Relaxed structures: P63/mmc Mg(0001) on Fm-3m CaS(100)

15 cells of Mg(0001) on 8 of CaS(100), with [25-70] along [001]; the film is strained by +2.3% and −1.5% in the plane and −0.1% along its normal. The learned potential PET-MAD placed the film on the substrate, for up to three pairs of terminations. DFT then relaxed up to 6 Å on each side of the interface, with the rest of the substrate held and the rest of the film rigid, and the same atoms of each slab alone.

The interface (Ca56Mg75S56), relaxed in r2SCAN+rVV10:
187
Lattice="8.0386 8.0386 0 -8.0386 8.0386 0 0 0 44.8" pbc="T T F"
S -2.006 2.008 7.093
S -6.026 6.027 7.093
S -2.006 6.027 7.093
S 2.013 6.027 7.093
S -6.026 10.046 7.093
S -2.007 10.046 7.093
S 2.013 10.046 7.093
S -2.006 14.066 7.093
Ca -4.016 4.017 7.174
Ca 0.003 4.017 7.174
Ca -8.035 8.036 7.174
Ca -4.016 8.036 7.174
Ca 0.003 8.036 7.174
Ca 4.023 8.036 7.174
Ca -4.016 12.055 7.174
Ca 0.003 12.055 7.174
Ca -2.007 2.009 9.933
Ca -6.027 6.028 9.933
Ca -2.007 6.028 9.933
Ca 2.012 6.028 9.933
Ca -6.027 10.047 9.933
Ca -2.007 10.047 9.933
Ca 2.012 10.047 9.933
Ca -2.007 14.067 9.933
S 0.001 -0.001 9.967
S -4.019 4.019 9.967
S 0 4.019 9.967
S 4.02 4.019 9.967
S -4.019 8.038 9.967
S 0 8.038 9.967
S 4.02 8.038 9.967
S 0.001 12.057 9.967
Ca 0 0 12.79
S -2.01 2.01 12.79
S 2.01 2.01 12.79
Ca -4.019 4.019 12.79
Ca 0 4.019 12.79
Ca 4.019 4.019 12.79
S -6.029 6.029 12.79
S -2.01 6.029 12.79
S 2.01 6.029 12.79
S 6.029 6.029 12.79
Ca -4.019 8.039 12.79
Ca 0 8.039 12.79
Ca 4.019 8.039 12.79
S -2.01 10.048 12.79
S 2.01 10.048 12.79
Ca 0 12.058 12.79
S 0 0 15.632
Ca -2.01 2.01 15.632
Ca 2.01 2.01 15.632
S -4.019 4.019 15.632
S 0 4.019 15.632
S 4.019 4.019 15.632
Ca -6.029 6.029 15.632
Ca -2.01 6.029 15.632
Ca 2.01 6.029 15.632
Ca 6.029 6.029 15.632
S -4.019 8.039 15.632
S 0 8.039 15.632
S 4.019 8.039 15.632
Ca -2.01 10.048 15.632
Ca 2.01 10.048 15.632
S 0 12.058 15.632
Ca 0 0 18.474
S -2.01 2.01 18.474
S 2.01 2.01 18.474
Ca -4.019 4.019 18.474
Ca 0 4.019 18.474
Ca 4.019 4.019 18.474
S -6.029 6.029 18.474
S -2.01 6.029 18.474
S 2.01 6.029 18.474
S 6.029 6.029 18.474
Ca -4.019 8.039 18.474
Ca 0 8.039 18.474
Ca 4.019 8.039 18.474
S -2.01 10.048 18.474
S 2.01 10.048 18.474
Ca 0 12.058 18.474
Ca 2.013 2.022 21.307
S -0.004 4.018 21.277
S 4.025 4.027 21.335
Ca -6.009 6.035 21.298
Ca -2.031 6.03 21.292
Ca 2.009 6.024 21.3
S -8.03 8.04 21.288
S -0.004 8.038 21.283
S 4.021 8.014 21.33
S -4.017 8.069 21.323
Ca 2.02 10.028 21.312
Ca 6.022 10.033 21.306
Ca -2.008 10.061 21.315
S 4.014 12.038 21.311
S 0.012 12.052 21.288
Ca -1.998 14.064 21.31
Ca -0.075 4.023 24.045
Ca -4.014 4.016 24.142
S -6.005 6.04 24.09
S -2.033 6.034 24.082
S 1.974 6.012 24.136
Ca -8.005 8.039 24.073
Ca -0.046 8.017 24.053
S 6.039 10.01 24.126
Ca 0.08 12.066 24.061
S 1.987 2.059 24.167
Ca -4.015 8.026 24.169
Ca 4.041 8.039 24.177
S 1.997 9.981 24.176
S -1.97 10.095 24.185
Ca -4.005 12.064 24.176
S -1.953 14.052 24.172
Mg 1.592 5.898 26.722
Mg 1.578 2.506 26.788
Mg -1.429 13.931 26.798
Mg 1.537 9.235 26.941
Mg -1.389 10.574 26.879
Mg 6.772 9.147 27.217
Mg -6.643 7.399 27.399
Mg -1.149 7.443 27.415
Mg -1.118 4.266 27.455
Mg -3.88 5.845 27.47
Mg 1.325 12.326 27.471
Mg 4.05 4.221 27.645
Mg 4.072 7.523 27.642
Mg -3.923 8.991 27.62
Mg 4.149 10.758 27.557
Mg 0.762 1.092 29.933
Mg 0.827 4.265 29.905
Mg 0.816 7.442 29.893
Mg 6.158 7.466 29.93
Mg -1.863 12.278 29.873
Mg -1.915 2.648 30.005
Mg -1.919 5.862 30.012
Mg -1.905 9.077 29.983
Mg 0.747 10.62 29.961
Mg 3.45 5.863 30.12
Mg -4.646 7.437 30.099
Mg 3.418 9.109 30.105
Mg -4.61 10.657 30.118
Mg 3.389 12.305 30.088
Mg 0.73 13.908 30.051
Mg 1.583 2.644 32.62
Mg -1.097 4.251 32.62
Mg -3.776 5.859 32.62
Mg 1.583 5.859 32.62
Mg -6.455 7.467 32.62
Mg -1.096 7.467 32.62
Mg 4.263 7.467 32.62
Mg -3.776 9.075 32.62
Mg 1.583 9.075 32.62
Mg 6.942 9.075 32.62
Mg -1.097 10.682 32.62
Mg 4.263 10.682 32.62
Mg -3.776 12.29 32.62
Mg 1.583 12.29 32.62
Mg -1.097 13.898 32.62
Mg 0.745 1.036 35.211
Mg -1.935 2.643 35.211
Mg 0.745 4.251 35.211
Mg -1.935 5.859 35.211
Mg 3.425 5.859 35.211
Mg -4.614 7.466 35.211
Mg 0.745 7.466 35.211
Mg 6.104 7.466 35.211
Mg -1.935 9.074 35.211
Mg 3.425 9.074 35.211
Mg -4.614 10.682 35.211
Mg 0.745 10.682 35.211
Mg -1.935 12.29 35.211
Mg 3.424 12.289 35.211
Mg 0.745 13.897 35.211
Mg 1.584 2.642 37.822
Mg -1.096 4.25 37.822
Mg -3.775 5.858 37.822
Mg 1.584 5.858 37.822
Mg -6.455 7.465 37.822
Mg -1.096 7.465 37.822
Mg 4.263 7.465 37.822
Mg -3.775 9.073 37.822
Mg 1.584 9.073 37.822
Mg 6.943 9.073 37.822
Mg -1.096 10.681 37.822
Mg 4.263 10.681 37.822
Mg -3.775 12.289 37.822
Mg 1.584 12.289 37.822
Mg -1.096 13.896 37.822

The strained slab of P63/mmc Mg(0001) alone (Mg75), relaxed in r2SCAN+rVV10:
75
Lattice="8.0386 8.0386 0 -8.0386 8.0386 0 0 0 24" pbc="T T F"
Mg 1.597 2.634 6.803
Mg -1.082 4.242 6.801
Mg -3.762 5.849 6.801
Mg 1.597 5.848 6.802
Mg -6.441 7.457 6.8
Mg -1.082 7.457 6.81
Mg 4.278 7.457 6.8
Mg -3.763 9.065 6.802
Mg 1.598 9.065 6.805
Mg 6.957 9.065 6.801
Mg -1.08 10.674 6.802
Mg 4.277 10.673 6.801
Mg -3.762 12.28 6.799
Mg 1.599 12.281 6.801
Mg -1.081 13.888 6.804
Mg 0.776 1.029 9.412
Mg -1.902 2.637 9.411
Mg 0.775 4.246 9.414
Mg -1.906 5.852 9.413
Mg 3.456 5.853 9.412
Mg -4.582 7.46 9.412
Mg 0.774 7.461 9.411
Mg 6.136 7.461 9.412
Mg -1.905 9.07 9.415
Mg 3.457 9.068 9.412
Mg -4.584 10.679 9.412
Mg 0.774 10.676 9.412
Mg -1.904 12.284 9.412
Mg 3.454 12.281 9.412
Mg 0.777 13.892 9.411
Mg 1.594 2.636 11.999
Mg -1.086 4.244 11.999
Mg -3.765 5.851 11.999
Mg 1.594 5.851 11.999
Mg -6.444 7.459 11.999
Mg -1.085 7.459 11.999
Mg 4.274 7.459 11.999
Mg -3.765 9.067 11.999
Mg 1.594 9.067 11.999
Mg 6.953 9.067 11.999
Mg -1.086 10.675 11.999
Mg 4.274 10.675 11.999
Mg -3.765 12.282 11.999
Mg 1.594 12.282 11.999
Mg -1.085 13.89 11.999
Mg 0.756 1.028 14.589
Mg -1.924 2.636 14.589
Mg 0.756 4.243 14.589
Mg -1.924 5.851 14.589
Mg 3.436 5.851 14.589
Mg -4.603 7.459 14.589
Mg 0.756 7.459 14.589
Mg 6.115 7.459 14.589
Mg -1.924 9.066 14.589
Mg 3.435 9.066 14.589
Mg -4.603 10.674 14.589
Mg 0.756 10.674 14.589
Mg -1.924 12.282 14.589
Mg 3.436 12.282 14.589
Mg 0.756 13.89 14.589
Mg 1.595 2.635 17.201
Mg -1.085 4.242 17.201
Mg -3.764 5.85 17.201
Mg 1.595 5.85 17.201
Mg -6.444 7.458 17.201
Mg -1.085 7.458 17.201
Mg 4.274 7.458 17.201
Mg -3.764 9.066 17.201
Mg 1.595 9.066 17.201
Mg 6.954 9.066 17.201
Mg -1.085 10.673 17.201
Mg 4.274 10.673 17.201
Mg -3.764 12.281 17.201
Mg 1.595 12.281 17.201
Mg -1.085 13.889 17.201
